Relaxed structures: amorphous SiO2/HfO2 with an oxide layer of 50% C and 50% Ga

Each slab has the added oxide between SiO2 below and HfO2 above. Learned potentials melted, quenched and relaxed it. DFT then relaxed only its middle, for up to 12 steps.

A slab (C4Ga4Hf24O110Si24), relaxed in r2SCAN:
166
Lattice="10.5 0 0 0 10.5 0 0 0 30" pbc="T T F"
O 7.487 4.775 5.469
O 4.785 4.361 5.578
O 6.222 2.207 5.741
O 2.153 3.563 5.938
O 9.976 4.324 5.902
O 9.567 6.902 5.934
Si 6.265 3.812 6.027
O 0.274 1.742 6.228
Si 8.825 5.439 6.232
O 1.538 8.068 6.154
O 9.984 9.557 6.323
O 6.051 10.086 6.301
O 8.296 1.01 6.395
Si 0.625 3.317 6.472
Si 3.409 4.463 6.461
O 2.889 5.972 6.483
O 4.306 8.141 6.558
Si 6.728 1.001 6.725
Si 10.488 8.053 6.672
Si 9.77 0.587 6.816
Si 2.859 7.511 6.923
Si 5.507 8.925 7.304
O 6.395 3.799 7.648
O 8.242 5.737 7.718
O 6.797 7.999 7.742
O 0.604 3.731 8.027
O 3.838 4.085 7.995
O 0.049 7.833 8.324
O 9.853 0.628 8.423
O 6.477 1.127 8.353
Si 7.15 6.618 8.536
O 2.609 7.785 8.507
O 4.895 9.647 8.623
Si 5.287 4.387 8.657
O 5.663 5.964 8.723
Si 1.29 8.194 9.29
Si 5.793 0.188 9.45
O 1.446 9.789 9.466
Si 0.627 3.403 9.628
Si 0.371 0.472 9.699
O 1.188 1.882 9.867
O 7.751 7.048 9.98
O 5.089 3.798 10.145
O 7.108 10.115 10.198
O 9.613 3.277 10.269
O 1.508 4.586 10.342
O 4.834 0.835 10.558
O 1.129 7.279 10.596
O 10.053 10.47 11.002
O 7.266 3.678 11.345
Si 1.713 5.927 11.284
Si 8.688 2.971 11.579
Si 5.688 3.708 11.643
Si 7.583 7.367 11.561
O 3.276 6.237 11.67
Si 7.625 10.412 11.695
O 8.318 1.406 11.934
O 5.978 7.29 11.9
O 8.242 8.873 12.034
Si 4.977 0.858 12.177
O 8.551 6.301 12.3
O 5.163 2.435 12.506
O 0.712 5.692 12.539
Si 4.685 6.439 12.536
O 6.301 0.039 12.635
O 5.288 4.929 12.603
Ga 10.355 9.68 12.597
O 9.388 3.781 12.806
O 1.562 9.181 12.75
O 3.742 0.19 12.897
Si 9.684 5.383 13.03
Si 2.454 10.137 13.703
O 4.373 7.027 13.98
O 1.604 0.988 14.078
O 9.61 9.911 14.205
O 3.208 3.421 14.574
O 9.646 5.742 14.578
C 4.28 3.577 15.015
O 2.88 9.37 15.052
Ga 3.254 7.607 15.292
O 5.328 3.723 15.47
Hf 1.576 1.976 15.755
O 8.184 3.71 15.766
O 2.046 6.374 15.783
C 8.072 2.589 16.002
O 0.704 3.67 15.966
Hf 0.327 5.605 16.106
Hf 9.392 9.629 16.089
O 7.945 1.452 16.244
O 7.458 9.227 16.243
O 10.218 7.862 16.41
O 0.186 0.85 16.758
O 3.191 1.743 16.851
O 4.161 7.719 16.985
O 6.66 6.484 17.15
Hf 6.051 8.524 17.323
C 6.265 5.6 17.956
O 9.933 5.72 17.991
O 6.899 4.531 18.24
Ga 10.366 7.61 18.249
O 9.695 9.514 18.33
Ga 3.324 6.78 18.405
O 5.122 10.206 18.363
O 2.471 5.171 18.479
Hf 3.641 1.144 18.63
O 5.17 5.739 18.675
O 2.069 10.305 18.664
Hf 0.325 0.869 18.783
O 1.572 7.671 18.95
O 6.895 8.39 19.117
O 1.622 2.289 19.299
O 9.11 3.236 19.302
O 8.793 1.097 19.416
O 4.259 2.807 19.543
C 8.289 2.293 19.613
Hf 9.177 5.287 19.827
O 9.342 7.386 19.891
O 3.926 7.951 19.874
O 7.117 2.459 20.026
Hf 2.247 4.097 20.054
Hf 5.651 4.16 20.137
Hf 2.192 9.066 20.233
Hf 5.456 9.303 20.236
Hf 8.794 9.288 20.167
O 0.282 10.143 20.609
O 0.457 5.029 20.662
O 7.328 5.264 20.714
O 3.763 10.464 20.665
O 3.896 5.056 20.788
O 7.171 10.238 20.812
O 2.065 3.895 22.354
O 5.567 3.891 22.352
O 9.062 3.893 22.351
O 2.069 9.144 22.358
O 5.563 9.143 22.352
O 9.064 9.142 22.355
O 9.064 1.169 22.548
O 2.065 6.423 22.548
O 5.565 6.42 22.546
O 9.065 6.421 22.549
O 2.065 1.172 22.55
O 5.563 1.171 22.551
Hf 0.314 0.059 22.839
Hf 3.814 0.057 22.84
Hf 7.312 0.058 22.836
Hf 0.314 5.309 22.836
Hf 3.815 5.308 22.835
Hf 7.314 5.308 22.835
Hf 2.064 2.645 23.939
Hf 5.564 2.645 23.939
Hf 9.063 2.646 23.936
Hf 2.067 7.893 23.941
Hf 5.565 7.894 23.936
Hf 9.065 7.894 23.939
O 0.311 3.942 24.31
O 3.816 3.94 24.31
O 7.314 3.942 24.313
O 0.314 9.19 24.314
O 3.818 9.19 24.316
O 7.312 9.191 24.311
O 0.314 1.5 24.363
O 3.812 1.498 24.365
O 7.315 1.499 24.361
O 0.316 6.749 24.363
O 3.816 6.747 24.361
O 7.315 6.749 24.36

A slab (C4Ga4Hf24O110Si24), relaxed in r2SCAN:
166
Lattice="10.5 0 0 0 10.5 0 0 0 30" pbc="T T F"
O 8.751 1.072 5.469
O 0.899 1.515 5.586
O 9.747 3.645 5.677
O 7.981 8.925 5.747
O 6.188 0.344 5.947
O 3.649 1.097 6.001
O 9.071 6.394 5.953
Si 9.928 2.061 6.057
Si 7.746 10.481 6.187
O 7.373 4.471 6.326
Si 8.949 4.845 6.458
Si 2.13 1.106 6.585
Si 8.864 7.868 6.628
O 10.311 8.581 6.707
Si 5.07 1.144 6.799
O 5.533 2.681 6.966
O 1.906 10.106 7.161
Si 6.373 3.944 7.476
O 9.815 1.931 7.686
O 2.064 2.247 7.718
O 8.029 0.079 7.792
O 5.334 5.141 7.817
Si 0.784 9.171 7.844
O 9.45 4.824 8.015
O 8.181 7.773 8.113
O 4.922 0.519 8.3
O 1.421 7.861 8.53
Si 9.256 0.728 8.625
O 7.304 3.575 8.77
O 10.433 10.126 8.857
O 3.167 4.187 8.966
Si 4.35 5.271 9.086
Si 2.384 2.801 9.181
O 3.718 6.763 9.165
Si 8.528 4.507 9.321
Si 2.283 7.265 9.737
Si 8.058 7.47 9.698
Si 4.607 0.854 9.844
O 7.925 5.888 9.861
O 8.736 1.242 10.044
O 3.237 1.689 9.971
O 1.075 3.002 10.062
O 5.254 4.938 10.373
O 5.745 1.789 10.523
O 1.657 5.992 10.536
O 6.747 7.984 10.542
O 9.349 8.079 10.502
O 9.307 3.954 10.602
O 4.465 10.03 10.76
O 2.314 8.427 10.851
Si 0.139 3.38 11.31
Si 8.835 1.216 11.665
Si 5.091 4.927 11.97
Si 9.327 8.665 12.034
Si 5.966 2.01 12.116
O 10.155 2.053 12.11
Si 2.011 5.539 12.073
O 8.862 10.19 12.119
Si 6.594 7.673 12.152
O 0.91 4.379 12.336
O 3.502 4.953 12.26
O 7.542 1.845 12.391
Si 1.918 8.41 12.425
Si 4.499 9.914 12.387
O 5.94 6.213 12.517
O 5.619 3.525 12.587
O 0.332 8.692 12.637
O 8.117 7.811 12.766
O 5.586 8.773 12.786
O 5.053 0.879 12.899
O 2.039 6.881 12.994
O 3.035 9.467 13.01
O 8.528 4.774 13.349
C 7.861 4.755 14.3
O 3.656 2.69 14.854
O 7.174 4.724 15.239
O 4.007 5.568 15.476
O 10.499 4.83 15.614
O 7.631 9.834 15.568
O 0.197 10.075 15.609
C 4.395 2.548 15.718
C 6.498 9.982 15.746
O 5.369 10.147 15.905
C 4.586 6.383 16.043
O 5.187 2.418 16.568
O 5.198 7.218 16.586
Ga 0.066 0.929 16.708
O 9.156 2.171 16.744
Ga 0.039 3.429 16.662
Ga 0.049 6.183 16.726
Ga 0.061 8.681 16.651
O 1.448 2.205 16.782
O 1.458 7.418 16.769
O 9.158 7.444 16.751
O 0.035 0.89 18.603
O 6.993 0.99 18.643
O 0.022 3.518 18.56
O 3.555 3.484 18.597
O 6.994 3.475 18.602
O 0.028 6.143 18.612
O 3.572 8.72 18.611
O 6.983 8.728 18.576
O 0.045 8.764 18.553
O 3.555 0.998 18.674
O 3.562 6.235 18.659
O 7.002 6.244 18.68
Hf 1.908 2.286 18.907
Hf 8.644 2.283 18.878
Hf 1.914 7.539 18.903
Hf 8.644 7.533 18.879
Hf 5.277 2.304 18.973
Hf 5.284 7.554 19.005
Hf 3.524 4.876 20.148
Hf 7.032 4.87 20.15
Hf 3.534 10.128 20.147
Hf 7.03 10.132 20.134
Hf 0.023 4.859 20.191
Hf 0.03 10.108 20.181
O 8.78 8.993 20.336
O 1.77 3.745 20.366
O 8.783 3.739 20.358
O 5.274 3.752 20.418
O 1.776 8.999 20.364
O 5.289 9.007 20.43
O 1.755 1.033 20.577
O 5.285 1.045 20.603
O 8.794 1.034 20.56
O 1.765 6.285 20.572
O 5.271 6.292 20.613
O 8.804 6.284 20.572
O 3.526 5.145 22.276
O 7.027 5.146 22.274
O 0.034 5.153 22.279
O 0.026 10.402 22.274
O 3.528 10.397 22.272
O 7.032 10.396 22.273
O 0.029 2.43 22.465
O 3.529 2.423 22.469
O 7.031 2.422 22.468
O 0.031 7.678 22.468
O 3.529 7.672 22.471
O 7.031 7.672 22.469
Hf 1.777 1.311 22.754
Hf 5.279 1.31 22.756
Hf 8.781 1.31 22.758
Hf 1.779 6.559 22.763
Hf 5.279 6.559 22.76
Hf 8.781 6.561 22.759
Hf 0.03 3.896 23.86
Hf 3.528 3.894 23.86
Hf 7.03 3.894 23.858
Hf 0.03 9.148 23.858
Hf 3.53 9.146 23.857
Hf 7.031 9.145 23.857
O 1.78 5.189 24.239
O 5.278 5.187 24.232
O 8.777 5.188 24.23
O 1.778 10.44 24.227
O 5.279 10.438 24.229
O 8.778 10.439 24.233
O 1.777 2.746 24.284
O 5.28 2.746 24.282
O 8.781 2.747 24.286
O 1.78 7.999 24.287
O 5.28 7.997 24.283
O 8.781 7.997 24.285

A slab (C4Ga4Hf24O110Si24), relaxed in r2SCAN:
166
Lattice="10.5 0 0 0 10.5 0 0 0 30" pbc="T T F"
O 8.5 3.417 5.123
O 6.526 1.433 5.642
Si 7.221 2.867 6.043
O 3.839 0.305 6.211
O 5.876 3.805 6.256
Si 9.366 3.855 6.513
Si 5.399 0.698 6.608
O 0.466 3.497 6.733
O 9.153 5.465 6.665
O 6.089 9.77 6.876
O 1.533 9.385 7.062
Si 2.679 0.043 7.359
O 8.234 2.994 7.395
O 3.312 3.668 7.356
O 7.688 7.738 7.453
O 1.906 1.447 7.591
Si 4.943 3.433 7.566
Si 1.785 3.06 7.658
O 5.182 1.82 7.798
Si 8.811 6.591 7.786
O 10.291 7.312 7.978
Si 6.584 8.789 8.043
Si 1.046 8.331 8.241
O 5.672 4.279 8.746
O 2.461 7.602 8.685
O 5.242 8.067 8.666
O 3.459 9.999 8.705
O 8.081 5.749 8.983
O 7.314 9.8 9.092
O 1.367 3.552 9.154
Si 3.756 8.474 9.237
O 0.505 9.265 9.455
Si 6.948 4.785 9.705
O 8.545 1.246 10.188
Si 7.728 10.375 10.511
O 7.617 3.567 10.581
Si 1.168 3.958 10.685
O 3.825 8.233 10.786
O 10.146 3.508 10.939
O 6.336 5.726 10.874
Si 10.393 9.241 10.988
Si 8.829 2.584 11.061
O 1.39 5.513 11.129
O 8.774 9.285 11.091
O 6.423 0.043 11.463
O 2.247 3.087 11.485
O 0.289 7.823 11.646
O 0.366 0.018 11.892
O 4.224 1.5 11.852
O 4.585 4.21 12
Si 3.629 2.945 12.282
Si 5.643 5.406 12.296
Si 1.207 6.67 12.271
Si 3.972 7.984 12.361
Si 5.186 0.33 12.482
O 9.057 1.928 12.559
O 5.028 6.829 12.754
O 2.547 7.386 12.836
O 4.397 9.452 12.885
Si 10.245 0.923 13.12
O 6.629 4.902 13.475
O 0.547 5.975 13.568
O 1.013 1.795 13.662
O 5.649 0.978 13.851
O 3.242 3.095 13.872
O 9.72 0.089 14.363
Si 1.9 2.688 14.629
O 8.94 4.932 14.613
Si 7.459 4.356 14.74
Si 10.464 5.336 14.911
O 7.404 2.805 14.983
O 6.791 9.522 15.141
O 0.854 3.904 15.181
Hf 6.472 1.155 15.571
O 4.346 7.366 16.025
C 7.334 8.788 16.021
O 2.211 2.102 16.119
O 6.657 4.984 16.113
O 8.609 8.578 16.052
Ga 9.797 10.268 16.142
O 4.929 2.476 16.309
O 0.13 6.109 16.279
O 3.331 9.911 16.37
O 3.752 5.277 16.507
C 3.621 6.533 16.635
O 0.442 8.806 16.557
O 8.155 0.637 16.684
O 6.646 8.241 16.943
Ga 3.698 1.159 16.991
Ga 4.917 8.963 17.022
Hf 0.459 3.002 17.154
O 9.088 3.335 17.244
C 7.033 5.672 17.216
O 5.569 0.271 17.281
O 8.194 6.062 17.334
Ga 2.09 8.884 17.256
O 0.059 1.075 17.429
O 2.683 6.978 17.455
Hf 5.043 3.963 17.649
Hf 9.745 7.401 17.643
O 6.105 5.753 18.061
Hf 8.376 1.781 18.271
O 6.642 3.148 18.604
O 9.7 9.403 18.736
O 3.807 1.532 18.814
O 0.762 3.94 18.822
O 4.544 8.934 18.824
O 3.536 4.151 18.947
O 2.015 9.57 18.919
O 0.495 6.796 18.986
Hf 2.035 5.616 19.351
Hf 5.378 0.28 19.514
O 8.399 7.86 19.569
O 7.217 0.989 19.755
O 9.731 1.688 19.78
C 9.016 8.912 19.794
Hf 0.629 0.094 19.951
O 3.189 6.755 20.338
O 1.633 1.811 20.6
Hf 3.455 2.859 20.638
Hf 3.343 8.646 20.56
Hf 0.033 3.263 20.709
Hf 6.718 3.01 20.766
O 9.214 9.604 20.85
O 5.08 1.732 20.94
O 8.633 3.912 21.002
O 5.197 4.2 21.088
O 1.764 4.432 21.081
O 4.983 9.655 21.129
O 1.684 9.593 21.257
O 3.441 3.072 22.808
O 6.937 3.076 22.811
O 10.443 3.08 22.806
O 3.442 8.324 22.799
O 6.942 8.328 22.803
O 10.442 8.329 22.807
O 3.443 0.351 23.002
O 6.944 0.355 22.996
O 10.443 0.356 22.994
O 3.442 5.598 22.995
O 6.943 5.603 22.998
O 10.441 5.607 23.005
Hf 1.689 4.487 23.29
Hf 5.192 4.483 23.289
Hf 8.693 4.49 23.292
Hf 1.692 9.738 23.285
Hf 5.194 9.737 23.286
Hf 8.693 9.739 23.286
Hf 3.443 1.821 24.392
Hf 6.943 1.821 24.392
Hf 10.444 1.823 24.388
Hf 3.443 7.071 24.383
Hf 6.943 7.074 24.387
Hf 10.443 7.077 24.392
O 1.691 0.673 24.814
O 5.195 0.674 24.813
O 8.694 0.673 24.814
O 1.689 3.115 24.764
O 5.188 3.116 24.768
O 8.694 3.115 24.762
O 1.694 5.926 24.816
O 5.192 5.925 24.809
O 8.69 5.926 24.82
O 1.695 8.367 24.758
O 5.192 8.366 24.757
O 8.692 8.368 24.76

A slab (C4Ga4Hf24O110Si24), relaxed in r2SCAN:
166
Lattice="10.5 0 0 0 10.5 0 0 0 29" pbc="T T F"
O 1.021 2.878 5.076
O 8.848 3.365 5.056
O 9.662 0.844 5.206
O 3.728 3.622 5.241
O 8.934 8.699 5.203
O 1.872 5.429 5.263
O 8.555 5.945 5.285
O 5.6 1.878 5.544
O 6.349 4.383 5.538
Si 10.038 2.383 5.596
Si 2.183 3.877 5.671
Si 7.954 4.515 5.802
O 3.03 7.819 5.89
Si 8.817 10.15 5.938
Si 5.149 3.364 5.989
Si 9.135 7.288 6.005
O 4.617 9.996 6.058
O 7.244 10.468 6.055
Si 1.817 6.752 6.218
O 0.26 7.228 6.182
Si 5.798 0.552 6.434
Si 4.233 8.568 6.725
O 5.679 7.827 6.92
O 10.024 2.492 7.224
O 2.139 3.711 7.292
O 8.171 4.303 7.417
O 8.223 7.359 7.364
O 9.385 9.998 7.439
O 4.959 3.397 7.617
O 2.187 6.271 7.729
O 5.723 0.973 8.017
Si 6.803 7.678 8.089
Si 9.48 3.697 8.165
O 3.749 8.803 8.239
O 1.15 9.013 8.237
O 0.044 4.913 8.268
Si 1.66 4.864 8.324
Si 10.202 9.527 8.72
Si 5.296 2.314 8.832
O 6.258 6.512 9.06
O 7.078 8.955 9.12
Si 2.463 8.746 9.156
O 9.509 8.348 9.617
O 10.378 0.283 9.739
O 8.978 3.409 9.67
O 6.554 2.726 9.762
O 2.126 4.584 9.821
O 4.079 2.052 9.892
O 2.511 7.41 10.075
O 2.604 9.973 10.175
Si 8.111 8.717 10.396
Si 7.629 3.581 10.598
Si 6.307 6.431 10.68
O 6.932 4.988 10.97
O 7.377 7.545 11.243
Si 10.113 0.129 11.338
O 4.828 6.684 11.305
Si 1.845 4.46 11.412
O 8.618 9.911 11.414
Si 3.806 2.095 11.514
Si 3.256 7.087 11.486
O 0.281 4.204 11.775
Si 2.45 9.883 11.775
O 2.635 3.154 11.886
O 10.226 1.571 12.009
O 8.247 3.18 12.064
O 2.436 5.82 12.1
O 0.837 9.813 12.07
O 3.264 0.708 12.219
O 5.148 2.614 12.213
O 3.11 8.485 12.346
Si 9.828 3.06 12.428
Ga 5.335 3.034 13.93
O 10.174 3.247 14.037
O 5.402 4.662 14.603
O 5.381 1.52 14.886
O 8.268 5.283 14.914
O 8.846 1.732 15.036
C 9.597 2.677 15.097
O 10.428 5.813 15.136
C 9.177 6.01 15.448
O 3.041 7.516 15.505
O 0.158 9.708 15.451
C 3.107 8.657 15.7
C 9.53 9.739 15.681
Ga 6.636 4.968 15.874
O 3.179 9.813 15.903
O 8.388 9.799 15.924
O 9.927 3.277 16.228
O 2.335 3.566 16.239
Ga 0.871 4.601 16.18
O 8.874 6.931 16.255
Ga 5.967 1.81 16.508
O 7.077 3.298 16.569
O 6.574 5.7 17.563
O 1.283 5.538 17.747
O 4.537 1.663 17.8
O 7.029 1.138 17.856
O 1.95 1.302 18.037
Hf 3.012 3.124 18.027
O 1.795 8.465 18.04
O 9.573 1.313 18.119
Hf 8.443 3.021 18.077
O 4.016 4.978 18.128
O 4.262 8.404 18.147
O 7.038 8.538 18.064
O 9.186 4.916 18.177
O 9.543 8.529 18.177
Hf 8.223 6.839 18.282
Hf 2.961 10.106 18.421
Hf 2.931 6.748 18.463
Hf 8.285 10.121 18.51
O 6.844 3.295 19.378
O 1.538 3.354 19.41
Hf 0.268 5.01 19.531
Hf 5.607 5.013 19.453
Hf 0.503 1.472 19.558
Hf 5.703 1.521 19.593
Hf 0.433 8.444 19.605
Hf 5.698 8.441 19.578
O 6.821 6.671 19.828
O 1.597 6.678 19.939
O 1.598 10.174 19.898
O 6.84 10.246 19.947
O 4.307 10.336 19.941
O 4.348 3.146 19.993
O 9.592 3.151 19.98
O 4.299 6.698 20.035
O 9.543 6.736 19.984
O 9.591 10.216 20.081
O 0.206 1.47 21.674
O 5.459 1.473 21.694
O 0.206 4.965 21.678
O 5.457 4.971 21.693
O 0.207 8.471 21.676
O 5.459 8.467 21.692
O 2.931 1.469 21.881
O 8.178 1.466 21.878
O 2.932 4.965 21.884
O 8.177 4.968 21.871
O 2.933 8.47 21.883
O 8.178 8.466 21.868
Hf 4.049 3.217 22.179
Hf 9.295 3.218 22.156
Hf 4.05 6.719 22.177
Hf 9.297 6.717 22.156
Hf 4.047 10.22 22.176
Hf 9.295 10.217 22.155
Hf 1.454 1.467 23.264
Hf 6.714 1.465 23.275
Hf 1.458 4.964 23.266
Hf 6.714 4.967 23.273
Hf 1.458 8.468 23.264
Hf 6.715 8.464 23.271
O 0.164 3.216 23.631
O 0.165 6.718 23.63
O 0.162 10.223 23.63
O 5.418 10.22 23.648
O 2.606 3.214 23.7
O 5.42 3.221 23.653
O 7.862 3.218 23.689
O 2.604 6.717 23.693
O 5.418 6.718 23.652
O 7.863 6.717 23.687
O 2.603 10.217 23.697
O 7.862 10.211 23.689

A slab (C4Ga4Hf24O110Si24), relaxed in r2SCAN:
166
Lattice="10.5 0 0 0 10.5 0 0 0 30" pbc="T T F"
O 0.058 4.29 5.39
O 0.013 8.662 5.382
O 9.067 2.102 5.498
O 8.322 10.027 5.461
O 1.52 6.485 5.633
O 8.272 7.332 5.655
O 2.578 8.879 5.721
O 6.614 1.457 5.779
O 2.605 4.09 5.755
O 8.034 4.657 5.852
Si 9.034 8.709 6.031
Si 8.101 0.973 6.134
Si 9.26 3.594 6.059
Si 1.323 4.971 6.129
Si 1.286 8.006 6.11
O 4.821 10.1 6.145
O 4.25 2.17 6.239
O 4.728 7.453 6.276
Si 5.319 1.043 6.635
O 4.949 4.838 6.577
Si 3.943 8.838 6.572
Si 3.852 3.66 6.667
Si 8.076 6.075 6.659
Si 5.199 6.271 7.282
O 6.773 6.34 7.543
O 9.481 3.463 7.676
O 9.29 6.03 7.74
O 1.049 8.034 7.723
O 9.126 8.83 7.656
O 8.233 0.871 7.757
O 1.112 4.947 7.758
O 5.707 0.946 8.225
O 3.523 3.583 8.227
O 3.565 8.89 8.151
Si 10.117 4.784 8.38
O 4.507 6.543 8.729
Si 10.39 8.672 8.658
Si 7.152 0.854 8.976
O 1.491 1.993 9.004
O 0.305 10.133 9.206
Si 3.883 7.864 9.374
Si 2.684 3.064 9.493
O 7.414 2.182 9.89
O 10.004 7.748 9.911
Si 0.706 0.966 9.991
O 9.997 4.733 9.954
O 7.317 10.091 9.996
O 2.508 7.763 10.232
O 2.186 4.306 10.425
O 5.051 8.115 10.476
O 9.918 1.718 10.589
O 3.639 2.301 10.551
O 4.273 10.439 10.891
Si 8.461 2.14 11.13
O 1.722 0.617 11.206
Si 3.268 1.043 11.48
Si 9.675 4.79 11.532
Si 9.802 7.779 11.514
Si 7.55 9.963 11.625
Si 4.776 9.144 11.682
O 8.563 3.62 11.823
Si 2.296 7.672 11.847
O 9.234 6.302 11.925
O 8.739 8.914 11.933
Si 2.072 4.629 12.02
O 7.95 0.961 12.133
O 0.762 8.1 12.181
O 2.508 6.155 12.303
O 0.495 4.426 12.38
O 6.198 9.446 12.39
O 3.477 8.585 12.561
O 2.952 3.718 12.989
O 3.49 1.068 13.06
O 7.629 2.469 14.343
Ga 2.498 0.343 14.363
C 8.102 3.506 14.424
O 8.542 4.595 14.511
O 0.792 0.653 14.651
Ga 3.343 3.67 14.703
O 5.887 6.671 15.348
O 5.056 3.173 15.514
O 3.733 0.014 15.639
O 3.588 5.318 15.582
O 0.824 7.961 15.745
O 2.502 2.547 15.91
O 0.725 5.709 15.933
C 0.176 6.988 16.002
Ga 0.726 1.744 16.098
O 6.654 8.697 16.071
O 9.967 3.054 16.191
Ga 5.394 4.931 16.16
C 6.172 7.527 16.197
O 9.454 6.882 16.448
Hf 4.327 1.523 16.619
Hf 9.454 4.771 16.776
O 7.174 4.941 16.872
Hf 2.476 5.549 17.285
O 5.962 7.237 17.508
O 0.742 0.957 17.735
O 5.735 0.473 17.755
O 4.092 4.499 18.037
O 0.94 4.612 18.207
Hf 6.802 9.226 18.226
O 2.844 7.118 18.332
O 3.436 1.438 18.416
O 7.745 2.249 18.385
O 8.721 9.761 18.405
Hf 7.016 5.878 18.694
O 8.88 4.943 18.78
O 6.471 3.901 19.233
C 7.339 2.962 19.318
O 7.882 7.569 19.314
O 5.051 8.958 19.315
Hf 1.577 1.187 19.445
Hf 8.978 0.842 19.614
Hf 4.824 0.548 19.681
O 10.345 2.429 19.798
Hf 10.476 4.574 19.911
O 5.374 6.067 19.851
Hf 3.936 7.436 19.949
O 0.233 9.95 19.95
Hf 9.691 8.228 19.998
Hf 4.296 4.145 20.074
O 0.269 6.628 20.146
O 6.923 10.447 20.116
O 2.476 3.036 20.358
O 2.986 10.467 20.441
O 7.864 2.741 20.499
O 5.099 2.34 20.569
O 3.013 5.678 20.851
O 8.886 0.448 21.587
O 0.952 1.01 21.782
O 3.713 8.384 21.757
O 0.63 4.31 21.88
O 8.857 5.329 21.928
O 5.44 4.543 22.044
O 9.029 8.159 21.983
O 6.344 7.917 22.125
Hf 1.947 2.712 22.29
Hf 6.931 3.024 22.31
Hf 2.233 9.866 22.325
Hf 7.373 9.763 22.392
O 6.237 1.102 22.465
Hf 1.839 5.973 22.547
O 1.381 7.942 22.661
O 3.26 1.262 22.817
Hf 7.511 6.446 23.072
Hf 9.931 0.947 23.235
O 2.875 4.168 23.296
O 8.565 2.443 23.357
Hf 9.72 4.255 23.452
Hf 4.719 8.082 23.528
Hf 10.104 8.226 23.694
O 7.442 4.519 23.759
O 3.423 6.496 23.754
O 0.752 9.998 23.846
Hf 4.846 0.853 23.898
O 0.527 2.636 23.878
Hf 4.729 4.756 23.859
O 0.303 5.915 23.938
O 8.754 9.904 23.901
O 6.037 9.663 24.018
O 3.524 9.645 24.058
O 5.808 6.468 24.292
O 5.177 2.803 24.373
O 8.57 7.204 24.465
